Relaxed structures: Im-3m Ta(110) on Pm-3m ScPt3(111)

10 cells of Ta(110) on 3 of ScPt3(111), with [1-13] along [10-1]; the film is strained by +4.5% and +2.4% in the plane and −3.7% along its normal. The learned potential PET-MAD placed the film on the substrate, for up to three pairs of terminations. DFT then relaxed up to 6 Å on each side of the interface, with the rest of the substrate held and the rest of the film rigid, and the same atoms of each slab alone.

The interface (Pt54Sc18Ta50), relaxed in r2SCAN+rVV10:
122
Lattice="5.6193 0 0 -2.8096 14.5993 0 0 0 35.84" pbc="T T F"
Sc 2.806 1.625 6.537
Sc -0.004 6.492 6.537
Sc 2.806 11.358 6.537
Pt -0.002 1.657 6.567
Pt 1.377 4.044 6.567
Pt 4.24 4.043 6.566
Pt 2.807 6.524 6.567
Pt -1.433 8.911 6.567
Pt 1.43 8.909 6.566
Pt -0.002 11.39 6.567
Pt -1.38 13.776 6.566
Pt 1.377 13.777 6.567
Pt 1.407 0.816 8.847
Pt 4.212 0.815 8.846
Sc -0.001 3.246 8.808
Pt 2.809 3.245 8.846
Pt 1.402 5.682 8.846
Pt 4.216 5.683 8.847
Pt -0.001 8.111 8.846
Sc 2.808 8.113 8.808
Pt -1.408 10.548 8.846
Pt 1.407 10.549 8.847
Sc -0.001 12.979 8.808
Pt 2.809 12.978 8.846
Sc 0 0 11.118
Pt 2.81 0 11.118
Pt 1.405 2.433 11.118
Pt 4.215 2.433 11.118
Pt 0 4.866 11.118
Sc 2.81 4.866 11.118
Pt -1.405 7.3 11.118
Pt 1.405 7.3 11.118
Sc 0 9.733 11.118
Pt 2.81 9.733 11.118
Pt -1.405 12.166 11.118
Pt 1.405 12.166 11.118
Pt 0 1.622 13.412
Sc 2.81 1.622 13.412
Pt 1.405 4.055 13.412
Pt 4.215 4.055 13.412
Sc 0 6.489 13.412
Pt 2.81 6.489 13.412
Pt -1.405 8.922 13.412
Pt 1.405 8.922 13.412
Pt 0 11.355 13.412
Sc 2.81 11.355 13.412
Pt -1.405 13.788 13.412
Pt 1.405 13.788 13.412
Pt 1.421 0.815 15.726
Pt 4.188 0.793 15.72
Sc -0.033 3.207 15.695
Pt 2.797 3.222 15.699
Pt 1.407 5.681 15.699
Pt 4.257 5.691 15.698
Pt 0.021 8.093 15.707
Pt -1.449 10.526 15.684
Pt 1.408 10.548 15.706
Sc -0.021 12.957 15.729
Pt 2.826 12.962 15.679
Sc 2.819 8.099 15.761
Sc 0.026 0.018 17.828
Sc 2.906 4.897 17.776
Sc -0.074 9.774 17.795
Pt 1.414 12.238 18.026
Pt 4.085 2.35 18.138
Pt 1.375 2.461 18.11
Pt 0.069 4.789 18.057
Pt -1.26 7.287 18.143
Pt -1.495 12.063 18.117
Pt 1.436 7.192 18.195
Pt 2.627 9.704 18.228
Pt -0.05 14.573 18.201
Ta 2.062 1.436 20.413
Ta -0.438 2.941 20.367
Ta -0.007 5.901 20.392
Ta 3.071 7.257 20.414
Ta 0.633 8.704 20.446
Ta 1.083 11.528 20.431
Ta -1.334 13.191 20.418
Ta 2.477 4.293 20.492
Ta -1.819 10.21 20.469
Ta 1.662 14.491 20.486
Ta 0.456 0.728 22.643
Ta 3.585 2.198 22.648
Ta 1.037 3.646 22.649
Ta 4.098 5.099 22.629
Ta -0.957 8.008 22.647
Ta 2.709 12.386 22.625
Ta 1.578 6.562 22.669
Ta 2.162 9.476 22.66
Ta -0.385 10.946 22.692
Ta 0.196 13.872 22.657
Ta 4.538 0.01 24.877
Ta 2.009 1.47 24.877
Ta -0.519 2.93 24.877
Ta 2.571 4.39 24.877
Ta 0.042 5.85 24.877
Ta 3.133 7.31 24.877
Ta 0.604 8.77 24.877
Ta -1.924 10.23 24.877
Ta 1.166 11.69 24.877
Ta -1.362 13.15 24.877
Ta 0.464 0.741 27.167
Ta 3.554 2.201 27.167
Ta 1.026 3.661 27.167
Ta 4.116 5.121 27.167
Ta 1.588 6.581 27.167
Ta -0.941 8.041 27.167
Ta 2.15 9.501 27.167
Ta -0.379 10.961 27.167
Ta 2.712 12.421 27.167
Ta 0.183 13.881 27.167
Ta 4.537 0.007 29.276
Ta 2.009 1.467 29.276
Ta -0.52 2.927 29.276
Ta 2.571 4.387 29.276
Ta 0.042 5.847 29.276
Ta 3.133 7.307 29.276
Ta 0.604 8.767 29.276
Ta -1.925 10.226 29.276
Ta 1.166 11.686 29.276
Ta -1.363 13.146 29.276

The strained slab of Im-3m Ta(110) alone (Ta50), relaxed in r2SCAN+rVV10:
50
Lattice="5.6193 0 0 -2.8096 14.5993 0 0 0 22.4" pbc="T T F"
Ta 2.026 1.418 6.821
Ta -0.503 2.878 6.821
Ta 2.588 4.339 6.821
Ta 0.058 5.798 6.821
Ta 3.151 7.257 6.821
Ta 0.621 8.717 6.821
Ta -1.907 10.178 6.821
Ta 1.183 11.637 6.821
Ta -1.347 13.098 6.821
Ta 1.745 14.557 6.821
Ta 0.481 0.688 8.96
Ta 3.572 2.148 8.96
Ta 1.043 3.608 8.96
Ta 4.133 5.068 8.96
Ta 1.605 6.528 8.959
Ta -0.924 7.988 8.96
Ta 2.167 9.448 8.96
Ta -0.362 10.908 8.96
Ta 2.729 12.368 8.96
Ta 0.2 13.828 8.96
Ta 2.027 1.419 11.2
Ta -0.502 2.879 11.2
Ta 2.588 4.339 11.2
Ta 0.06 5.799 11.2
Ta 3.15 7.259 11.2
Ta 0.622 8.718 11.2
Ta -1.907 10.178 11.2
Ta 1.184 11.638 11.2
Ta -1.345 13.098 11.2
Ta 1.746 14.558 11.2
Ta 0.481 0.69 13.49
Ta 3.572 2.15 13.49
Ta 1.043 3.61 13.49
Ta 4.134 5.069 13.49
Ta 1.605 6.529 13.49
Ta -0.924 7.989 13.49
Ta 2.167 9.449 13.49
Ta -0.362 10.909 13.49
Ta 2.729 12.369 13.49
Ta 0.2 13.829 13.49
Ta 2.026 1.415 15.598
Ta -0.503 2.875 15.598
Ta 2.588 4.335 15.598
Ta 0.059 5.795 15.598
Ta 3.15 7.255 15.598
Ta 0.621 8.715 15.598
Ta -1.907 10.175 15.598
Ta 1.183 11.635 15.598
Ta -1.345 13.095 15.598
Ta 1.745 14.555 15.598
